Relaxed structures from a DFT study of atomic Co adsorbed on Co/Si-terminated CoSi(100)

They can include metastable forms and reference structures, such as a clean host or a free molecule. Learned potentials proposed many of the starting structures, and made any amorphous part.

A slab (Co49Si48, net moment 1.8 μB), relaxed in rev-vdW-DF2 with the first 48 atoms held:
97
Lattice="12.4992 0 0 -3.1248 9.3744 0 0 0 22.5" pbc="T T F"
Co 0 2.219 6
Co 6.25 2.219 6
Co 3.125 5.344 6
Co 9.374 5.344 6
Co 0 8.469 6
Co 6.25 8.469 6
Si 0.983 0 6.055
Si 7.232 0 6.055
Si 4.107 3.125 6.055
Si 10.357 3.125 6.055
Si 0.983 6.25 6.055
Si 7.232 6.25 6.055
Si 4.687 0.58 6.874
Si 10.937 0.58 6.874
Co 2.468 1.562 6.929
Co 8.718 1.562 6.929
Si 1.562 3.704 6.874
Si 7.812 3.704 6.874
Co -0.657 4.687 6.929
Co 5.593 4.687 6.929
Si -1.562 6.829 6.874
Si 4.687 6.829 6.874
Co 2.468 7.812 6.929
Co 8.718 7.812 6.929
Co 4.687 2.468 8.21
Co 10.937 2.468 8.21
Co 1.562 5.593 8.21
Co 7.812 5.593 8.21
Co -1.562 8.718 8.21
Co 4.687 8.718 8.21
Si 0.58 1.562 8.264
Si 6.829 1.562 8.264
Si 3.704 4.687 8.264
Si 9.954 4.687 8.264
Si 0.58 7.812 8.264
Si 6.829 7.812 8.264
Co 5.344 0 9.139
Co 11.594 0 9.139
Si 3.125 0.983 9.084
Si 9.374 0.983 9.084
Co 2.219 3.125 9.139
Co 8.469 3.125 9.139
Si 0 4.107 9.084
Si 6.25 4.107 9.084
Co -0.906 6.25 9.139
Co 5.344 6.25 9.139
Si 3.125 7.232 9.084
Si 9.374 7.232 9.084
Co 0.012 2.215 10.431
Co 6.262 2.218 10.427
Co 3.132 5.338 10.428
Co 9.382 5.344 10.427
Co 0.022 8.463 10.417
Co 6.256 8.464 10.422
Si 4.11 3.129 10.492
Si 10.357 3.139 10.492
Si 0.984 6.246 10.494
Si 7.228 6.25 10.498
Si -2.13 9.352 10.462
Si 4.109 9.373 10.499
Si 4.701 0.57 11.306
Si 10.924 0.564 11.298
Co 2.514 1.536 11.293
Co 8.729 1.539 11.319
Si 1.56 3.693 11.338
Si 7.815 3.7 11.305
Co -0.637 4.67 11.338
Co 5.604 4.662 11.315
Si -1.565 6.818 11.294
Si 4.689 6.818 11.306
Co 2.489 7.787 11.309
Co 8.722 7.798 11.31
Si 0.653 1.468 12.633
Co 4.726 2.49 12.615
Co 10.947 2.46 12.599
Co 1.608 5.621 12.616
Co 7.856 5.623 12.619
Co -1.511 8.724 12.582
Co 4.745 8.739 12.622
Si 6.859 1.553 12.849
Si 9.983 4.689 12.847
Si 0.618 7.809 12.841
Si 3.712 4.647 12.856
Si 6.872 7.805 12.866
Co 11.597 0.002 13.435
Co 8.459 3.085 13.408
Co 5.33 6.197 13.405
Co -0.942 6.264 13.41
Co 2.219 9.327 13.408
Si 3.228 0.941 13.497
Si 9.458 0.957 13.508
Co 2.172 3.037 13.485
Si 6.342 4.074 13.473
Si 3.22 7.195 13.475
Si 9.446 7.232 13.488
Si 0.069 4.239 13.601
Co -0.05 2.245 14.525

A slab (Co49Si48, net moment 1.8 μB), relaxed in rev-vdW-DF2 with the first 48 atoms held:
97
Lattice="12.4992 0 0 -3.1248 9.3744 0 0 0 22.5" pbc="T T F"
Co 0 2.219 6
Co 6.25 2.219 6
Co 3.125 5.344 6
Co 9.374 5.344 6
Co 0 8.469 6
Co 6.25 8.469 6
Si 0.983 0 6.055
Si 7.232 0 6.055
Si 4.107 3.125 6.055
Si 10.357 3.125 6.055
Si 0.983 6.25 6.055
Si 7.232 6.25 6.055
Si 4.687 0.58 6.874
Si 10.937 0.58 6.874
Co 2.468 1.562 6.929
Co 8.718 1.562 6.929
Si 1.562 3.704 6.874
Si 7.812 3.704 6.874
Co -0.657 4.687 6.929
Co 5.593 4.687 6.929
Si -1.562 6.829 6.874
Si 4.687 6.829 6.874
Co 2.468 7.812 6.929
Co 8.718 7.812 6.929
Co 4.687 2.468 8.21
Co 10.937 2.468 8.21
Co 1.562 5.593 8.21
Co 7.812 5.593 8.21
Co -1.562 8.718 8.21
Co 4.687 8.718 8.21
Si 0.58 1.562 8.264
Si 6.829 1.562 8.264
Si 3.704 4.687 8.264
Si 9.954 4.687 8.264
Si 0.58 7.812 8.264
Si 6.829 7.812 8.264
Co 5.344 0 9.139
Co 11.594 0 9.139
Si 3.125 0.983 9.084
Si 9.374 0.983 9.084
Co 2.219 3.125 9.139
Co 8.469 3.125 9.139
Si 0 4.107 9.084
Si 6.25 4.107 9.084
Co -0.906 6.25 9.139
Co 5.344 6.25 9.139
Si 3.125 7.232 9.084
Si 9.374 7.232 9.084
Co 0.014 2.211 10.425
Co 6.258 2.219 10.425
Co 3.132 5.34 10.421
Co 9.396 5.346 10.418
Co 0.011 8.465 10.425
Co 6.261 8.47 10.428
Si 7.228 0.011 10.481
Si 4.108 3.127 10.5
Si 10.362 3.123 10.491
Si 0.983 6.248 10.496
Si 7.241 6.248 10.482
Si -2.141 9.367 10.499
Si 4.691 0.575 11.304
Si 10.957 0.578 11.312
Co 2.485 1.533 11.313
Co 8.735 1.549 11.306
Si 1.574 3.691 11.302
Si 7.809 3.679 11.303
Co -0.627 4.658 11.306
Co 5.608 4.668 11.321
Si -1.559 6.818 11.313
Si 4.682 6.815 11.303
Co 2.482 7.787 11.31
Co 8.742 7.786 11.334
Co 4.74 2.499 12.621
Co 10.981 2.484 12.613
Co 1.623 5.609 12.615
Co 7.899 5.568 12.571
Co -1.514 8.737 12.621
Co 4.698 8.763 12.588
Si 6.793 7.901 12.726
Si 0.598 1.522 12.845
Si 10.015 4.662 12.825
Si 0.616 7.797 12.844
Si 6.86 1.569 12.857
Si 3.751 4.676 12.859
Co 2.215 3.067 13.402
Co 8.46 3.092 13.426
Co -0.887 6.189 13.405
Co 5.358 6.227 13.429
Co 2.216 9.331 13.403
Si 3.227 0.946 13.474
Si 9.44 0.983 13.504
Si 0.106 4.059 13.467
Si 6.356 4.112 13.532
Si 3.219 7.202 13.477
Co 8.42 9.313 13.478
Si 9.544 7.209 13.576
Co 7.526 6.824 14.514
